Relaxed structures from a DFT study of ZrB2 (P6/mmm); AlB2-type structure, in shear on (0001) along [2-1-10]

They can include metastable forms, forms that only their symmetry keeps from distorting, and reference structures, such as a clean host or a free molecule. Many lattices were held, and may come from another functional.

The crystal (ZrB2), relaxed in r2SCAN with its shear strain held at 1.4% and its other strains free:
{"group": "C2/m", "cell": {"a": 3.168, "b": 5.486, "c": 3.553, "beta": 90.8}, "sites": [["B", "4h", 0, 0.3333, 0.5], ["Zr", "2a", 0, 0, 0]]}

The crystal (ZrB2), relaxed in r2SCAN with its shear strain held at 3.5% and its other strains free:
{"group": "C2/m", "cell": {"a": 3.168, "b": 5.484, "c": 3.56, "beta": 92.0}, "sites": [["B", "4h", 0, 0.3333, 0.5], ["Zr", "2a", 0, 0, 0]]}

The crystal (ZrB2), relaxed in r2SCAN with its shear strain held at 7% and its other strains free:
{"group": "C2/m", "cell": {"a": 3.168, "b": 5.481, "c": 3.583, "beta": 93.98}, "sites": [["B", "4h", 0, 0.3332, 0.5], ["Zr", "2a", 0, 0, 0]]}

The crystal (ZrB2), relaxed in r2SCAN with its shear strain held at 10.5% and its other strains free:
{"group": "C2/m", "cell": {"a": 3.168, "b": 5.474, "c": 3.622, "beta": 95.91}, "sites": [["B", "4h", 0, 0.333, 0.5], ["Zr", "2a", 0, 0, 0]]}

The crystal (ZrB2), relaxed in r2SCAN with its shear strain held at 14% and its other strains free:
{"group": "C2/m", "cell": {"a": 3.168, "b": 5.465, "c": 3.676, "beta": 97.77}, "sites": [["B", "4h", 0, 0.3328, 0.5], ["Zr", "2a", 0, 0, 0]]}

The crystal (ZrB2), relaxed in r2SCAN with its shear strain held at 17.5% and its other strains free:
{"group": "C2/m", "cell": {"a": 3.167, "b": 5.456, "c": 3.742, "beta": 99.56}, "sites": [["B", "4h", 0, 0.3325, 0.5], ["Zr", "2a", 0, 0, 0]]}

The crystal (ZrB2), relaxed in r2SCAN with its shear strain held at 21% and its other strains free:
{"group": "C2/m", "cell": {"a": 3.164, "b": 5.443, "c": 3.822, "beta": 101.25}, "sites": [["B", "4h", 0, 0.3322, 0.5], ["Zr", "2a", 0, 0, 0]]}

The crystal (ZrB2), relaxed in r2SCAN with its shear strain held at 24.5% and its other strains free:
{"group": "C2/m", "cell": {"a": 3.159, "b": 5.426, "c": 3.914, "beta": 102.85}, "sites": [["B", "4h", 0, 0.3319, 0.5], ["Zr", "2a", 0, 0, 0]]}

The crystal (ZrB2), relaxed in r2SCAN with its shear strain held at 31.5% and its other strains free:
{"group": "C2/m", "cell": {"a": 3.151, "b": 5.393, "c": 4.108, "beta": 105.8}, "sites": [["B", "4h", 0, 0.3311, 0.5], ["Zr", "2a", 0, 0, 0]]}

The crystal (ZrB2), relaxed in r2SCAN with its shear strain held at 35% and its other strains free:
{"group": "C2/m", "cell": {"a": 3.147, "b": 5.372, "c": 4.213, "beta": 107.16}, "sites": [["B", "4h", 0, 0.3304, 0.5], ["Zr", "2a", 0, 0, 0]]}

The crystal (ZrB2), relaxed in r2SCAN with its shear strain held at 28% and its other strains free:
{"group": "C2/m", "cell": {"a": 3.155, "b": 5.41, "c": 4.007, "beta": 104.37}, "sites": [["B", "4h", 0, 0.3315, 0.5], ["Zr", "2a", 0, 0, 0]]}

The crystal (ZrB2), relaxed in PBEsol with its shear strain held at 1.4% and its other strains free:
{"group": "C2/m", "cell": {"a": 3.155, "b": 5.465, "c": 3.509, "beta": 90.8}, "sites": [["B", "4h", 0, 0.3333, 0.5], ["Zr", "2a", 0, 0, 0]]}

The crystal (ZrB2), relaxed in PBEsol with its shear strain held at 3.5% and its other strains free:
{"group": "C2/m", "cell": {"a": 3.155, "b": 5.464, "c": 3.515, "beta": 92.0}, "sites": [["B", "4h", 0, 0.3333, 0.5], ["Zr", "2a", 0, 0, 0]]}

The crystal (ZrB2), relaxed in PBEsol with its shear strain held at 7% and its other strains free:
{"group": "C2/m", "cell": {"a": 3.155, "b": 5.46, "c": 3.54, "beta": 93.98}, "sites": [["B", "4h", 0, 0.3332, 0.5], ["Zr", "2a", 0, 0, 0]]}

The crystal (ZrB2), relaxed in PBEsol with its shear strain held at 10.5% and its other strains free:
{"group": "C2/m", "cell": {"a": 3.155, "b": 5.452, "c": 3.578, "beta": 95.91}, "sites": [["B", "4h", 0, 0.3329, 0.5], ["Zr", "2a", 0, 0, 0]]}

The crystal (ZrB2), relaxed in PBEsol with its shear strain held at 14% and its other strains free:
{"group": "C2/m", "cell": {"a": 3.154, "b": 5.442, "c": 3.632, "beta": 97.77}, "sites": [["B", "4h", 0, 0.3325, 0.5], ["Zr", "2a", 0, 0, 0]]}

The crystal (ZrB2), relaxed in PBEsol with its shear strain held at 17.5% and its other strains free:
{"group": "C2/m", "cell": {"a": 3.152, "b": 5.431, "c": 3.698, "beta": 99.55}, "sites": [["B", "4h", 0, 0.3322, 0.5], ["Zr", "2a", 0, 0, 0]]}

The crystal (ZrB2), relaxed in PBEsol with its shear strain held at 21% and its other strains free:
{"group": "C2/m", "cell": {"a": 3.148, "b": 5.416, "c": 3.778, "beta": 101.24}, "sites": [["B", "4h", 0, 0.3318, 0.5], ["Zr", "2a", 0, 0, 0]]}

The crystal (ZrB2), relaxed in PBEsol with its shear strain held at 24.5% and its other strains free:
{"group": "C2/m", "cell": {"a": 3.143, "b": 5.397, "c": 3.87, "beta": 102.83}, "sites": [["B", "4h", 0, 0.3316, 0.5], ["Zr", "2a", 0, 0, 0]]}

The crystal (ZrB2), relaxed in PBEsol with its shear strain held at 31.5% and its other strains free:
{"group": "C2/m", "cell": {"a": 3.133, "b": 5.358, "c": 4.068, "beta": 105.76}, "sites": [["B", "4h", 0, 0.3308, 0.5], ["Zr", "2a", 0, 0, 0]]}

The crystal (ZrB2), relaxed in PBEsol with its shear strain held at 28% and its other strains free:
{"group": "C2/m", "cell": {"a": 3.138, "b": 5.379, "c": 3.966, "beta": 104.34}, "sites": [["B", "4h", 0, 0.3312, 0.5], ["Zr", "2a", 0, 0, 0]]}

The crystal (ZrB2), relaxed in RPBE with its shear strain held at 1.4% and its other strains free:
{"group": "C2/m", "cell": {"a": 3.187, "b": 5.52, "c": 3.562, "beta": 90.8}, "sites": [["B", "4h", 0, 0.3333, 0.5], ["Zr", "2a", 0, 0, 0]]}

The crystal (ZrB2), relaxed in RPBE with its shear strain held at 3.5% and its other strains free:
{"group": "C2/m", "cell": {"a": 3.187, "b": 5.519, "c": 3.568, "beta": 92.0}, "sites": [["B", "4h", 0, 0.3333, 0.5], ["Zr", "2a", 0, 0, 0]]}

The crystal (ZrB2), relaxed in RPBE with its shear strain held at 7% and its other strains free:
{"group": "C2/m", "cell": {"a": 3.187, "b": 5.515, "c": 3.593, "beta": 93.98}, "sites": [["B", "4h", 0, 0.3332, 0.5], ["Zr", "2a", 0, 0, 0]]}

The crystal (ZrB2), relaxed in RPBE with its shear strain held at 10.5% and its other strains free:
{"group": "C2/m", "cell": {"a": 3.188, "b": 5.508, "c": 3.632, "beta": 95.91}, "sites": [["B", "4h", 0, 0.333, 0.5], ["Zr", "2a", 0, 0, 0]]}

The crystal (ZrB2), relaxed in RPBE with its shear strain held at 14% and its other strains free:
{"group": "C2/m", "cell": {"a": 3.188, "b": 5.498, "c": 3.686, "beta": 97.77}, "sites": [["B", "4h", 0, 0.3326, 0.5], ["Zr", "2a", 0, 0, 0]]}

The crystal (ZrB2), relaxed in RPBE with its shear strain held at 17.5% and its other strains free:
{"group": "C2/m", "cell": {"a": 3.187, "b": 5.488, "c": 3.754, "beta": 99.55}, "sites": [["B", "4h", 0, 0.3323, 0.5], ["Zr", "2a", 0, 0, 0]]}

The crystal (ZrB2), relaxed in RPBE with its shear strain held at 21% and its other strains free:
{"group": "C2/m", "cell": {"a": 3.184, "b": 5.474, "c": 3.835, "beta": 101.24}, "sites": [["B", "4h", 0, 0.332, 0.5], ["Zr", "2a", 0, 0, 0]]}

The crystal (ZrB2), relaxed in RPBE with its shear strain held at 24.5% and its other strains free:
{"group": "C2/m", "cell": {"a": 3.18, "b": 5.456, "c": 3.928, "beta": 102.83}, "sites": [["B", "4h", 0, 0.3318, 0.5], ["Zr", "2a", 0, 0, 0]]}

The crystal (ZrB2), relaxed in RPBE with its shear strain held at 31.5% and its other strains free:
{"group": "C2/m", "cell": {"a": 3.173, "b": 5.421, "c": 4.126, "beta": 105.77}, "sites": [["B", "4h", 0, 0.3311, 0.5], ["Zr", "2a", 0, 0, 0]]}

The crystal (ZrB2), relaxed in RPBE with its shear strain held at 28% and its other strains free:
{"group": "C2/m", "cell": {"a": 3.176, "b": 5.44, "c": 4.023, "beta": 104.35}, "sites": [["B", "4h", 0, 0.3314, 0.5], ["Zr", "2a", 0, 0, 0]]}
